Relaxed structures from a DFT study of these cases:
- a Si dangling bond (backed by one Ge, one O and one Si) with added F near the interface of HfO2/SiO2 on Si0.5Ge0.5(001) strained to Si
- a Si dangling bond (backed by one Ge, one O and one Si) near the interface of HfO2/SiO2 on Si0.5Ge0.5(001) strained to Si

They can include metastable forms and reference structures, such as a clean host or a free molecule. Learned potentials proposed many of the starting structures, and made any amorphous part.

A periodic cell (FGe40H4Hf33O130Si82, charge -1), relaxed in r2SCAN:
290
Lattice="10.8885 0 0 0 10.8885 0 1.0953 -0.3708 38.3968" pbc="T T T"
O 8.331 8.133 0.007
Si 4.037 3.893 0.142
Si 9.467 9.292 0.129
Si 2.017 7.085 0.226
Si 4.082 9.455 0.223
Si 1.617 1.757 0.259
Si 7.233 6.983 0.346
Si 7.493 1.823 0.424
Si 9.134 3.62 0.426
Si 0.249 8.142 1.381
Si 2.855 0.113 1.471
Si 5.661 2.806 1.5
Ge 5.635 8.248 1.541
Si 8.471 0.052 1.57
Si 3.029 5.503 1.581
Ge 0.092 2.806 1.673
Si 8.344 5.426 1.664
Si 4.276 1.441 2.852
Si 9.841 6.807 2.864
Ge 1.548 9.542 2.863
Ge 1.556 4.209 2.991
Ge 4.328 6.86 3.026
Ge 7.036 9.614 2.973
Ge 9.754 1.334 3.106
Ge 6.936 4.126 3.051
Si 8.477 8.16 4.227
Si 5.575 0.074 4.317
Si 2.94 2.758 4.29
Si 2.919 8.245 4.34
Ge 0.273 -0.029 4.45
Si 8.356 2.763 4.413
Si 0.171 5.512 4.407
Ge 5.654 5.52 4.506
Ge 7.176 6.885 5.747
Si 4.247 9.608 5.708
Ge 1.634 1.426 5.811
Ge 6.992 1.367 5.757
Ge 4.208 4.103 5.802
Si 9.718 4.114 5.805
Ge 1.581 6.858 5.767
Ge 9.683 9.516 5.782
Si 6.378 9.004 6.409
Si 2.949 0 7.189
Si 8.397 0.067 7.167
Ge 5.622 2.735 7.186
Si 11.078 2.756 7.19
Si 8.376 5.448 7.211
Si 2.872 5.469 7.198
Ge 11.07 8.167 7.212
F 5.321 7.335 8.062
Ge 4.268 1.366 8.627
Si 9.744 1.396 8.566
Ge 1.549 4.096 8.6
Ge 6.979 4.105 8.627
Ge 1.571 9.54 8.614
Ge 7.095 9.602 8.592
Ge 9.692 6.804 8.651
Si 4.118 6.568 8.832
Ge 5.684 0.008 10.029
Si 10.998 -0.031 9.97
Si 8.353 2.687 9.971
Si 2.936 2.766 10.013
Si 2.897 8.151 10.044
Si 8.334 8.186 10.036
Ge 11.065 5.429 10.07
Si 5.555 5.289 10.151
Ge 1.543 1.329 11.262
Ge 9.613 4.054 11.423
Ge 6.949 6.779 11.399
Ge 4.311 9.499 11.418
Ge 7.034 1.37 11.505
Ge 1.558 6.821 11.482
Si 9.675 9.51 11.452
Si 4.265 3.991 11.566
Si 2.935 0.058 12.673
Ge 11.038 2.618 12.715
Si 8.293 5.452 12.832
Si 11.036 8.174 12.841
Si 8.332 -0.074 12.921
Si 2.956 5.469 12.86
Ge 5.661 8.147 12.928
Si 5.631 2.669 12.955
Ge 1.531 4.039 14.051
Ge 1.619 9.582 14.068
Si 4.245 1.256 14.22
Si 9.678 6.797 14.194
Ge 9.738 1.264 14.272
Ge 6.966 4.103 14.338
Ge 4.198 6.847 14.394
Ge 7.024 9.501 14.494
Si 2.63 2.476 15.398
Si 10.886 5.198 15.377
Si 0.539 0.169 15.537
Si 8.701 2.96 15.513
Si 3.257 8.748 15.561
Si 5.049 10.383 15.571
Si 5.838 5.751 15.669
Si 8.243 7.812 15.785
O 1.555 1.377 15.971
O 9.81 4.086 16.001
O 7.037 6.765 16.124
H 0.751 5.851 16.471
O 3.095 3.28 16.741
O 8.159 2.197 16.856
H 5.291 -0.042 16.969
O 2.485 8.641 17.043
O 11.198 10.246 16.953
O 5.113 5.392 17.086
O 8.936 8.05 17.273
Si 1.286 9.342 17.898
Si 2.61 3.347 18.28
O 6.49 3.551 18.289
O 10.038 5.883 18.349
Si 7.87 2.709 18.356
O 1.085 3.947 18.399
Si 5.312 4.638 18.484
Si 9.797 7.476 18.526
O 11.232 8.219 18.587
O 2.695 1.865 18.902
O 9.248 3.437 18.855
O 3.829 4.181 18.989
Si 10.525 4.463 18.979
O 1.968 10.226 19.075
O 7.464 1.482 19.304
O 5.929 5.583 19.651
Si 2.083 0.743 19.869
O 9.006 7.727 19.959
O 0.587 1.282 20.236
O 6.687 10.06 20.323
Si 7.552 0.535 20.591
O 10.761 4.712 20.554
O 9.148 0.249 20.779
Si 6.402 5.184 21.148
O 2.95 0.581 21.221
Si 10.406 1.031 21.393
O 7.85 4.531 21.408
Si 9.216 7.985 21.549
Hf 6.02 8.791 21.65
O 5.308 4.145 21.785
O 6.404 6.656 21.855
O 10.39 8.945 21.909
O 7.097 1.204 21.983
O 3.277 5.753 21.997
O 10.045 2.413 22.241
Hf 9.741 4.462 22.153
O 4.164 8.229 22.21
O 9.345 6.576 22.408
O 7.882 8.566 22.389
O 2.867 3.141 22.509
Si 3.909 4.361 22.53
O 1.567 7.688 22.484
O 11.056 0.275 22.675
Si 3.033 7.181 22.7
O 5.411 10.274 22.91
Hf 3.167 1.031 23.128
O 11.311 4.813 23.476
Hf 0.709 9.229 23.453
O 2.6 9.949 23.622
Hf 7.608 6.636 23.666
Hf 6.597 0.848 23.869
O 4.925 1.96 23.915
O 1.605 1.809 24.068
O 6.491 5.009 24.147
O 3.858 4.6 24.186
Hf 10.451 1.535 24.295
O 8.426 1.98 24.339
O 8.88 4.866 24.284
O 3.368 7.207 24.376
O 5.901 7.619 24.368
Hf 1.862 3.825 24.504
Hf 4.457 9.193 24.456
O 11.483 7.827 24.99
Hf 10.451 6.031 25.064
O 8.755 7.458 25.116
O 10.65 10.594 25.065
O 6.238 10.148 25.225
Hf 7.523 3.607 25.339
Hf 5.061 5.926 25.311
O 3.735 0.338 25.381
O 11.018 3.075 25.589
O 1.402 5.48 25.796
O 6.6 1.672 25.878
Hf 4.563 2.201 26.05
O 2.737 3.008 26.228
O 5.609 4.013 26.256
Hf 2.177 7.317 26.339
O 3.736 8.774 26.359
O 6.723 6.274 26.645
O 3.782 6.026 26.833
O 9.813 5.998 26.937
O 8.617 9.774 26.852
Hf 6.832 -0.241 27.09
Hf 8.319 7.591 27.111
Hf 10.538 10.417 27.121
O 1.472 0.774 27.169
O 8.019 3.761 27.228
O 1.301 9.12 27.195
Hf 3.037 10.475 27.231
O 9.942 1.452 27.357
Hf 0.96 2.714 27.489
O 4.712 0.887 27.675
O 6.511 8.815 27.879
Hf 6.533 4.918 28.216
O 9.995 7.954 28.341
O 1.971 6.909 28.397
O 7.288 1.138 28.518
O 10.412 3.917 28.523
O 2.263 3.796 28.641
Hf 8.9 2.498 28.703
O 4.928 3.67 28.773
Hf 3.403 5.473 28.82
O 8.044 6.18 28.87
Hf 9.977 5.857 29.079
O 5.249 6.388 29.17
O 2.789 9.73 29.192
O 10.639 10.339 29.201
Hf 0.855 8.516 29.306
Hf 5.622 1.887 29.533
O 0.948 1.87 29.661
O 7.324 3.478 29.723
Hf 5.787 8.329 29.713
O 5.437 10.492 29.981
O 3.75 1.513 30.21
O 11.093 6.939 30.431
Hf 2.377 2.974 30.525
O 9.306 1.891 30.593
O 2.931 5.113 30.702
O 7.404 8.206 30.686
Hf 3.634 10.371 30.843
Hf 10.922 0.495 30.912
O 9.559 4.68 31.046
O 4.42 8.475 31.198
O 0.934 9.366 31.211
O 5.865 2.523 31.552
Hf 7.95 3.257 31.721
O 1.967 0.865 31.915
O 1.07 3.694 31.964
Si 10.593 4.511 32.269
Si 7.732 8.406 32.257
O 3.514 3.382 32.392
O 7.093 4.942 32.387
O 9.193 7.844 32.515
Hf 11.186 7.875 32.475
O 9.896 0.104 32.596
O 2.414 7.216 32.571
O 7.484 9.955 32.62
Si 4.85 2.609 32.834
Hf 2.53 5.189 32.787
O 7.814 1.706 32.926
O 11.253 5.818 32.937
O 3.23 9.844 33.005
O 6.517 7.597 33.069
Si 8.42 0.253 33.239
O 4.285 1.116 33.181
Si 2.769 0.482 33.307
O 4.744 5.95 33.258
Hf 4.075 7.956 33.279
O 9.764 3.591 33.356
Si 6.394 5.944 33.413
O 5.463 3.33 34.157
O 11.213 8.734 34.249
O 1.943 0.783 34.62
O 2.455 5.217 34.737
O 7.207 5.849 34.82
O 8.263 0.077 34.857
Si 9.994 3.442 35.029
O 3.429 7.631 35.121
O 11.522 2.886 35.347
O 8.79 2.522 35.542
O 9.664 4.929 35.548
O 9.278 7.479 35.542
O 3.498 2.559 35.605
Si 1.973 1.967 35.747
Si 5.125 2.821 35.695
Si 10.771 8.157 35.691
O 6.204 1.586 35.826
Si 8.513 6.069 35.784
Si 2.46 6.468 35.766
Si 7.816 1.255 35.875
O 11.84 6.993 36.036
O 5.455 3.84 36.918
O 10.833 9.245 36.918
O 1.888 1.276 37.202
O 2.905 5.903 37.214
O 7.914 5.976 37.282
O 8.169 0.794 37.364
H 5.796 9.643 37.385
H 10.695 3.657 37.481
O 4.096 7.939 38.156
O 3.951 2.402 38.339

A periodic cell (FGe40H4Hf33O130Si82, charge -1), relaxed in r2SCAN:
290
Lattice="10.8885 0 0 0 10.8885 0 1.0953 -0.3708 38.3968" pbc="T T T"
O 8.344 8.139 0.017
Si 4.048 3.886 0.138
Si 9.493 9.288 0.121
Si 2.022 7.075 0.222
Si 4.079 9.454 0.216
Si 1.62 1.756 0.263
Si 7.244 6.986 0.342
Si 7.511 1.834 0.416
Si 9.147 3.637 0.428
Si 0.258 8.127 1.393
Si 2.859 0.101 1.479
Si 8.517 0.071 1.542
Si 5.67 2.8 1.505
Ge 5.638 8.247 1.529
Si 3.05 5.503 1.571
Ge 0.107 2.824 1.674
Si 8.337 5.429 1.675
Si 4.274 1.44 2.859
Si 9.845 6.795 2.882
Ge 1.569 9.519 2.88
Ge 7.066 9.634 2.914
Ge 1.586 4.216 2.992
Ge 4.35 6.855 3.022
Ge 9.778 1.339 3.101
Ge 6.936 4.118 3.062
Si 8.507 8.21 4.2
Si 5.634 0.118 4.26
Si 2.955 2.767 4.316
Ge 0.289 -0.033 4.442
Si 8.373 2.758 4.406
Si 0.209 5.516 4.42
Si 2.955 8.229 4.359
Ge 5.656 5.518 4.518
Ge 7.224 6.92 5.694
Si 4.311 9.681 5.654
Ge 1.63 1.422 5.807
Ge 7.001 1.386 5.763
Ge 4.201 4.118 5.834
Si 9.731 4.107 5.78
Ge 1.617 6.844 5.8
Ge 9.715 9.515 5.79
Si 5.839 8.409 6.888
Si 2.986 0.031 7.184
Si 8.343 0.002 7.17
Si 10.978 2.659 7.166
Ge 5.634 2.75 7.203
Si 8.421 5.481 7.181
Ge 0.213 8.173 7.231
Si 2.812 5.397 7.26
F 4.841 7.281 7.484
Si 9.664 1.316 8.575
Ge 4.267 1.395 8.647
Ge 1.448 4.009 8.569
Ge 7.033 4.138 8.597
Ge 7.01 9.537 8.601
Ge 1.612 9.564 8.616
Ge 9.714 6.81 8.661
Si 3.59 6.098 9.337
Ge 5.658 0.019 10.048
Si 11.007 -0.033 9.97
Si 8.341 2.691 9.971
Si 2.932 2.825 10.002
Si 8.346 8.187 10.039
Si 5.639 5.374 10.071
Ge 11.09 5.434 10.077
Si 2.902 8.17 10.055
Ge 1.55 1.363 11.249
Ge 9.613 4.068 11.418
Ge 6.969 6.8 11.415
Ge 4.285 9.512 11.439
Ge 7.009 1.4 11.517
Si 4.3 4.081 11.479
Ge 1.514 6.899 11.497
Si 9.658 9.542 11.462
Si 2.916 0.081 12.679
Ge 11.04 2.637 12.714
Si 2.952 5.508 12.79
Si 8.293 5.459 12.842
Si 8.311 -0.046 12.917
Si 5.59 2.704 12.943
Ge 5.645 8.151 12.932
Si 10.963 8.201 12.887
Ge 1.55 4.076 14.021
Ge 1.593 9.607 14.065
Si 4.232 1.277 14.221
Si 9.648 6.804 14.23
Ge 9.729 1.28 14.261
Ge 6.958 4.112 14.334
Ge 4.165 6.839 14.385
Ge 7.01 9.513 14.486
Si 2.619 2.505 15.387
Si 10.898 5.209 15.371
Si 0.532 0.199 15.534
Si 8.701 2.98 15.502
Si 3.237 8.754 15.541
Si 5.025 10.392 15.557
Si 5.815 5.758 15.663
Si 8.207 7.818 15.796
O 1.52 1.43 15.966
O 9.83 4.084 15.994
O 6.977 6.803 16.143
H 0.765 5.846 16.474
O 3.084 3.303 16.738
O 8.149 2.221 16.846
H 5.269 -0.042 16.959
O 2.466 8.645 17.026
O 11.194 10.275 16.953
O 5.102 5.37 17.081
O 8.905 8.062 17.284
Si 1.275 9.352 17.884
Si 2.601 3.355 18.274
O 6.477 3.539 18.319
O 10.03 5.894 18.343
Si 7.866 2.712 18.351
O 1.077 3.954 18.402
Si 5.301 4.634 18.485
Si 9.783 7.486 18.522
O 11.214 8.235 18.576
O 2.688 1.869 18.89
O 9.239 3.448 18.855
O 3.818 4.182 18.996
Si 10.516 4.474 18.971
O 1.968 10.224 19.067
O 7.486 1.467 19.288
O 5.919 5.589 19.648
Si 2.08 0.744 19.854
O 9.002 7.727 19.964
O 0.583 1.28 20.226
O 6.69 10.057 20.317
O 10.753 4.724 20.548
Si 7.555 0.533 20.582
O 9.147 0.241 20.793
Si 6.398 5.183 21.14
O 2.948 0.585 21.209
Si 10.41 1.028 21.388
O 7.847 4.532 21.407
Si 9.214 7.983 21.551
Hf 6.021 8.786 21.638
O 5.307 4.142 21.782
O 6.4 6.652 21.855
O 10.383 8.945 21.919
O 7.09 1.209 21.969
O 3.277 5.752 21.994
Hf 9.738 4.46 22.144
O 10.049 2.411 22.238
O 4.167 8.227 22.219
O 9.345 6.574 22.412
O 7.876 8.561 22.39
O 2.863 3.141 22.504
Si 3.908 4.358 22.524
O 1.568 7.688 22.481
O 11.07 0.276 22.668
Si 3.033 7.179 22.699
O 5.417 10.268 22.901
Hf 3.163 1.029 23.114
Hf 0.711 9.229 23.45
O 11.31 4.81 23.472
O 2.604 9.949 23.618
Hf 7.605 6.629 23.662
Hf 6.597 0.845 23.855
O 4.922 1.953 23.906
O 1.608 1.807 24.067
O 6.489 5.001 24.148
O 3.859 4.594 24.182
Hf 10.454 1.535 24.286
O 8.427 1.975 24.333
O 8.879 4.862 24.284
O 3.366 7.2 24.375
O 5.901 7.61 24.373
Hf 4.461 9.187 24.447
Hf 1.862 3.823 24.498
O 11.483 7.825 24.988
Hf 10.451 6.029 25.056
O 8.753 7.453 25.113
O 10.652 10.595 25.06
O 6.241 10.144 25.216
Hf 7.524 3.602 25.336
Hf 5.061 5.919 25.309
O 3.738 0.333 25.381
O 11.018 3.07 25.585
O 1.4 5.477 25.791
O 6.6 1.668 25.869
Hf 4.562 2.196 26.04
O 2.737 3.006 26.225
O 5.609 4.007 26.259
Hf 2.178 7.314 26.333
O 3.737 8.769 26.353
O 6.724 6.268 26.646
O 3.781 6.021 26.832
O 8.621 9.77 26.847
O 9.813 5.995 26.932
Hf 6.837 -0.244 27.079
Hf 8.321 7.586 27.105
Hf 10.542 10.414 27.114
O 1.476 0.77 27.168
O 8.021 3.755 27.227
O 1.304 9.117 27.191
Hf 3.042 10.471 27.224
O 9.946 1.448 27.354
Hf 0.963 2.711 27.481
O 4.714 0.888 27.673
O 6.513 8.814 27.874
Hf 6.535 4.913 28.214
O 9.997 7.949 28.338
O 1.97 6.904 28.393
O 7.29 1.134 28.511
O 10.415 3.912 28.52
O 2.264 3.794 28.638
Hf 8.902 2.494 28.698
O 4.929 3.67 28.78
Hf 3.405 5.472 28.815
O 8.047 6.174 28.869
Hf 9.98 5.854 29.071
O 5.251 6.388 29.168
O 2.794 9.722 29.187
O 10.643 10.334 29.197
Hf 0.858 8.512 29.299
Hf 5.624 1.881 29.526
O 0.953 1.866 29.662
O 7.327 3.472 29.722
Hf 5.792 8.327 29.707
O 5.439 10.487 29.979
O 3.754 1.507 30.21
O 11.095 6.935 30.428
Hf 2.384 2.97 30.518
O 9.308 1.884 30.59
O 2.933 5.112 30.699
O 7.411 8.207 30.682
Hf 3.634 10.364 30.839
Hf 10.927 0.491 30.906
O 9.564 4.672 31.045
O 4.426 8.47 31.197
O 0.943 9.361 31.206
O 5.873 2.512 31.551
Hf 7.955 3.248 31.715
O 1.972 0.858 31.916
O 1.079 3.687 31.962
Si 10.601 4.504 32.265
Si 7.74 8.404 32.252
O 3.523 3.378 32.385
O 7.104 4.934 32.389
O 9.2 7.842 32.513
Hf 11.194 7.868 32.464
O 9.905 0.098 32.594
O 2.421 7.211 32.569
O 7.491 9.952 32.623
Si 4.856 2.603 32.83
Hf 2.537 5.184 32.779
O 7.824 1.703 32.931
O 11.261 5.811 32.934
O 3.238 9.838 33.006
O 6.527 7.593 33.066
Si 8.43 0.248 33.238
O 4.289 1.114 33.188
Si 2.775 0.476 33.306
O 4.754 5.945 33.255
Hf 4.084 7.951 33.272
O 9.778 3.583 33.356
Si 6.404 5.94 33.41
O 5.467 3.325 34.155
O 11.227 8.726 34.243
O 1.95 0.777 34.622
O 2.469 5.204 34.733
O 7.216 5.848 34.819
O 8.277 0.073 34.858
Si 10.005 3.438 35.026
O 3.442 7.622 35.119
O 11.53 2.88 35.357
O 8.799 2.522 35.545
O 9.675 4.925 35.545
O 9.291 7.477 35.543
O 3.506 2.551 35.614
Si 1.98 1.959 35.749
Si 5.133 2.813 35.69
Si 10.788 8.147 35.681
O 6.212 1.578 35.819
Si 8.525 6.066 35.778
Si 2.473 6.457 35.758
Si 7.824 1.253 35.869
O 11.852 6.979 36.03
O 5.466 3.827 36.918
O 10.859 9.232 36.912
O 1.898 1.268 37.206
O 2.915 5.895 37.211
O 7.932 5.975 37.281
O 8.172 0.801 37.364
H 5.787 9.644 37.377
H 10.708 3.684 37.486
O 4.085 7.943 38.157
O 3.967 2.388 38.355

A periodic cell (FGe40H4Hf33O130Si82, charge -1), relaxed in r2SCAN:
290
Lattice="10.8885 0 0 0 10.8885 0 1.0953 -0.3708 38.3968" pbc="T T T"
O 8.313 8.115 0.015
Si 9.458 9.266 0.135
Si 4.037 3.862 0.154
Si 1.97 7.054 0.245
Si 4.036 9.432 0.223
Si 1.604 1.74 0.262
Si 7.211 6.963 0.337
Si 7.486 1.804 0.43
Si 9.121 3.61 0.431
Si 0.201 8.109 1.436
Si 2.836 0.092 1.487
Si 5.646 2.753 1.534
Ge 5.602 8.217 1.521
Si 8.478 0.036 1.567
Si 3.031 5.487 1.571
Ge 0.083 2.796 1.667
Si 8.306 5.407 1.667
Si 4.253 1.388 2.902
Si 9.754 6.787 2.926
Ge 1.541 9.521 2.881
Ge 7.016 9.589 2.934
Ge 1.561 4.194 2.974
Ge 4.321 6.837 3.029
Ge 9.761 1.315 3.099
Ge 6.93 4.089 3.061
Si 5.586 0.023 4.318
Si 2.929 2.754 4.312
Si 2.917 8.221 4.349
Si 8.384 8.164 4.298
Si 8.361 2.726 4.407
Si 0.17 5.492 4.387
Ge 5.632 5.478 4.501
Ge 0.263 10.843 4.458
Ge 6.987 1.335 5.739
Ge 1.563 6.839 5.745
Ge 1.621 1.418 5.811
Ge 4.199 4.088 5.823
Si 9.732 4.095 5.768
Ge 7.065 6.874 5.832
Ge 9.68 9.497 5.793
Si 4.271 9.567 5.752
Si 2.961 0.02 7.196
Si 8.36 0.021 7.171
Ge 5.666 2.717 7.184
Si 11.052 2.739 7.187
Si 2.895 5.534 7.203
Si 8.435 5.458 7.182
Si 5.625 8.245 7.171
Ge 11.083 8.162 7.214
Ge 4.271 1.377 8.638
Si 9.705 1.356 8.569
Ge 1.536 4.111 8.579
Ge 7.089 4.11 8.588
Si 4.266 6.923 8.561
Ge 7.036 9.548 8.593
Ge 1.559 9.574 8.606
Ge 9.7 6.823 8.657
F 4.373 4.268 8.822
Si 5.45 5.321 9.854
Ge 5.674 0.021 10.04
Si 10.987 -0.028 9.975
Si 8.377 2.696 9.98
Si 2.939 2.808 10.02
Si 2.943 8.216 9.987
Ge 11.072 5.439 10.062
Si 8.322 8.169 10.055
Ge 1.538 1.357 11.238
Ge 6.884 6.715 11.308
Ge 9.63 4.072 11.432
Ge 1.604 6.851 11.425
Ge 4.308 9.523 11.437
Si 9.667 9.524 11.441
Ge 7.034 1.4 11.499
Si 4.288 4.1 11.541
Si 2.918 0.088 12.661
Ge 11.05 2.631 12.715
Si 8.275 5.484 12.794
Si 11.055 8.182 12.802
Si 8.333 -0.05 12.914
Si 5.628 2.735 12.921
Si 2.965 5.513 12.862
Ge 5.687 8.134 12.887
Ge 1.536 4.071 14.039
Ge 1.613 9.601 14.052
Si 4.244 1.302 14.18
Si 9.68 6.812 14.156
Ge 9.738 1.288 14.267
Ge 6.978 4.13 14.32
Ge 4.21 6.886 14.388
Ge 7.019 9.512 14.466
Si 2.636 2.505 15.38
Si 10.882 5.221 15.359
Si 0.541 0.191 15.524
Si 8.701 2.988 15.502
Si 3.265 8.784 15.542
Si 5.05 10.425 15.531
Si 5.846 5.773 15.653
Si 8.253 7.833 15.759
O 1.564 1.398 15.949
O 9.811 4.11 15.996
O 7.053 6.781 16.107
H 0.743 5.884 16.452
O 3.105 3.294 16.733
O 8.155 2.224 16.846
H 5.297 0.012 16.926
O 11.206 10.275 16.946
O 2.496 8.673 17.028
O 5.134 5.405 17.077
O 8.951 8.063 17.251
Si 1.294 9.364 17.883
Si 7.875 2.723 18.35
Si 2.617 3.363 18.268
O 6.492 3.559 18.305
O 10.048 5.899 18.345
O 1.091 3.961 18.388
Si 5.318 4.654 18.476
Si 9.806 7.493 18.509
O 11.241 8.237 18.571
O 9.254 3.452 18.849
O 2.702 1.884 18.898
O 3.832 4.201 18.979
Si 10.532 4.477 18.967
O 1.974 10.241 19.069
O 7.483 1.487 19.295
O 5.93 5.6 19.648
Si 2.089 0.758 19.859
O 9.017 7.743 19.947
O 0.593 1.294 20.231
O 6.694 10.068 20.315
O 10.769 4.718 20.546
Si 7.561 0.543 20.582
O 9.155 0.252 20.782
Si 6.405 5.189 21.14
O 2.957 0.592 21.212
Si 10.415 1.037 21.388
O 7.855 4.537 21.403
Si 9.222 7.99 21.538
Hf 6.027 8.795 21.636
O 5.313 4.148 21.779
O 6.405 6.658 21.855
O 10.392 8.948 21.913
O 7.101 1.212 21.974
O 3.284 5.757 21.994
Hf 9.747 4.467 22.141
O 10.052 2.416 22.24
O 4.174 8.233 22.219
O 9.349 6.579 22.398
O 7.884 8.568 22.378
O 2.871 3.146 22.506
Si 3.915 4.363 22.525
O 1.575 7.692 22.48
O 11.07 0.28 22.667
Si 3.04 7.183 22.699
O 5.424 10.273 22.902
Hf 3.17 1.034 23.119
Hf 0.716 9.232 23.448
O 11.316 4.815 23.472
O 2.609 9.953 23.618
Hf 7.612 6.635 23.657
Hf 6.603 0.85 23.859
O 4.928 1.958 23.909
O 1.612 1.812 24.066
O 6.497 5.008 24.147
O 3.866 4.6 24.183
Hf 10.458 1.539 24.286
O 8.432 1.98 24.336
O 8.885 4.867 24.279
O 3.372 7.205 24.375
O 5.908 7.615 24.373
Hf 4.466 9.191 24.448
Hf 1.869 3.827 24.498
O 11.488 7.828 24.986
Hf 10.456 6.032 25.058
O 8.759 7.455 25.112
O 10.656 10.598 25.059
O 6.245 10.147 25.218
Hf 7.53 3.607 25.336
Hf 5.068 5.924 25.31
O 3.742 0.337 25.382
O 11.022 3.075 25.585
O 1.406 5.48 25.793
O 6.605 1.671 25.873
Hf 4.568 2.199 26.045
O 2.742 3.009 26.225
O 5.615 4.011 26.257
Hf 2.183 7.317 26.334
O 3.742 8.773 26.354
O 6.728 6.271 26.648
O 3.787 6.024 26.832
O 8.626 9.77 26.849
O 9.816 5.995 26.933
Hf 6.841 -0.244 27.081
Hf 8.325 7.586 27.106
Hf 10.546 10.416 27.113
O 1.48 0.772 27.168
O 8.025 3.757 27.228
O 1.307 9.118 27.192
Hf 3.045 10.473 27.226
O 9.949 1.45 27.354
Hf 0.966 2.712 27.481
O 4.718 0.887 27.674
O 6.516 8.815 27.877
Hf 6.537 4.913 28.215
O 9.999 7.947 28.341
O 1.974 6.905 28.394
O 7.294 1.133 28.514
O 10.417 3.913 28.521
O 2.267 3.792 28.639
Hf 8.905 2.494 28.699
O 4.932 3.667 28.776
Hf 3.406 5.471 28.817
O 8.05 6.173 28.871
Hf 9.982 5.853 29.074
O 5.253 6.386 29.169
O 2.796 9.723 29.19
O 10.646 10.334 29.196
Hf 0.859 8.51 29.302
Hf 5.626 1.88 29.528
O 0.953 1.866 29.662
O 7.328 3.469 29.723
Hf 5.791 8.326 29.709
O 5.441 10.486 29.982
O 3.755 1.507 30.211
O 11.097 6.933 30.431
Hf 2.384 2.969 30.52
O 9.309 1.882 30.591
O 2.934 5.11 30.7
O 7.409 8.202 30.683
Hf 3.637 10.364 30.841
Hf 10.927 0.489 30.907
O 9.564 4.669 31.048
O 4.426 8.469 31.201
O 0.939 9.359 31.209
O 5.873 2.51 31.554
Hf 7.956 3.245 31.717
O 1.973 0.855 31.914
O 1.078 3.686 31.965
Si 10.6 4.501 32.269
Si 7.736 8.399 32.254
O 3.523 3.376 32.389
O 7.096 4.93 32.382
O 9.196 7.835 32.514
Hf 11.19 7.867 32.47
O 9.903 0.094 32.592
O 2.417 7.21 32.575
O 7.489 9.947 32.624
Si 4.856 2.6 32.834
Hf 2.537 5.181 32.783
O 7.823 1.698 32.931
O 11.258 5.809 32.937
O 3.235 9.835 33.009
O 6.521 7.588 33.066
Si 8.429 0.243 33.239
O 4.288 1.11 33.186
Si 2.773 0.473 33.305
O 4.747 5.941 33.252
Hf 4.078 7.948 33.28
O 9.775 3.578 33.358
Si 6.397 5.934 33.405
O 5.464 3.319 34.161
O 11.211 8.727 34.249
O 1.945 0.775 34.618
O 2.466 5.199 34.737
O 7.209 5.835 34.813
O 8.279 0.065 34.858
Si 10 3.43 35.029
O 3.438 7.612 35.127
O 11.527 2.875 35.357
O 8.796 2.511 35.548
O 9.668 4.917 35.546
O 9.277 7.467 35.544
O 3.504 2.543 35.618
Si 1.976 1.953 35.749
Si 5.132 2.8 35.696
Si 10.772 8.141 35.687
O 6.209 1.564 35.817
Si 8.514 6.054 35.776
Si 2.462 6.451 35.765
Si 7.822 1.241 35.873
O 11.839 6.974 36.023
O 5.468 3.802 36.934
O 10.838 9.215 36.928
O 1.891 1.253 37.2
O 2.882 5.886 37.224
O 7.909 5.955 37.273
O 8.162 0.784 37.367
H 5.733 9.607 37.371
H 10.675 3.641 37.482
O 4.009 7.944 38.188
O 3.948 2.377 38.36
